Relaxed surfaces of BaLaGaO4 (P212121)

Miller indices refer to the conventional cell with roughly a = 5.9 Å, b = 7.3 Å, c = 10.0 Å. A slab's termination, or an adsorbate's site, needn't be the most stable one. Unless it was free, the lattice is the bulk crystal's, which may come from another functional.

A (010) slab (8 Ba, 8 Ga, 8 La and 32 O atoms), relaxed in r2SCAN with the first 24 atoms held:
56
Lattice="5.9126 0 0 0 10.0109 0 0 0 30.3509" pbc="T T F"
O 5.903 0.747 12.638
Ba 2.9 0.794 12.77
O 4.485 8.052 12.939
Ga 3.041 4.162 13.129
O 1.453 8.201 13.272
O 1.504 3.196 13.447
Ga 5.828 9.168 13.59
O 4.384 3.047 13.78
Ba 0.057 5.8 13.949
O 2.966 5.752 14.081
O 2.085 0.368 15.164
La 0.086 2.005 15.153
La 3.042 8.006 15.198
O 5.042 9.643 15.187
O 0.01 4.259 16.27
Ba 3.013 4.211 16.402
O 1.428 6.964 16.571
Ga 2.872 0.843 16.761
O 4.46 6.815 16.904
O 4.409 1.81 17.079
Ga 0.084 5.848 17.221
O 1.528 1.959 17.412
Ba 5.856 9.217 17.581
O 2.947 9.264 17.713
O 3.125 0.081 7.823
La 3.178 7.91 8.142
O 1.793 6.37 8.932
Ba 3.005 3.863 9.145
O 5.588 4.174 9.231
Ga 2.86 0.702 9.515
O 4.811 7.151 9.503
Ga 0.183 5.83 9.751
O 1.494 1.738 10.137
O 4.263 1.561 10.322
O 2.633 8.983 10.286
Ba 5.838 9.498 10.395
La 5.811 3.028 11.397
O 3.694 4.62 11.474
O 0.811 5.586 11.496
La 2.861 6.938 11.629
La 5.817 3.072 18.722
O 3.767 4.425 18.855
O 0.738 5.391 18.877
La 2.854 6.982 18.954
Ba 2.882 0.513 19.956
O 1.307 8.449 20.029
O 5.59 1.028 20.065
O 4.451 8.273 20.214
Ga 3.139 4.181 20.6
O 1.855 2.86 20.848
Ga 5.817 9.308 20.836
O 2.632 5.837 21.12
Ba 0.048 6.148 21.206
O 4.749 3.641 21.418
La 0.221 2.101 22.209
O 0.169 9.929 22.527
